Relaxed structures: MgS/CdS on Cd0.5Mg0.5S(001)

Each layer is strained to the substrate's lattice, and an alloy is one quasirandom cell.

Bulk MgS, strained in its (001) plane (MgS), relaxed in r2SCAN+rVV10:
{"group": "Imm2", "cell": {"a": 4.069, "b": 4.069, "c": 5.498}, "sites": [["Mg", "2b", 0, 0.5, 0.1249], ["S", "2a", 0, 0, 0.8751]]}

A superlattice of the two layers (6 Cd, 6 Mg and 12 S atoms), relaxed in r2SCAN:
24
Lattice="4.0694 0 0 0 4.0694 0 0 0 34.5693" pbc="T T T"
Mg 0 0 0.682
S 2.035 0 2.053
Mg 2.035 2.035 3.425
S 0 2.035 4.795
Mg 0 0 6.165
S 2.035 0 7.535
Mg 2.035 2.035 8.904
S 0 2.035 10.272
Mg 0 0 11.64
S 2.035 0 13.008
Mg 2.035 2.035 14.374
S 0 2.035 15.727
Cd 0 0 17.247
S 2.035 0 18.76
Cd 2.035 2.035 20.271
S 0 2.035 21.782
Cd 0 0 23.294
S 2.035 0 24.806
Cd 2.035 2.035 26.318
S 0 2.035 27.831
Cd 0 0 29.344
S 2.035 0 30.858
Cd 2.035 2.035 32.373
S 0 2.035 33.895
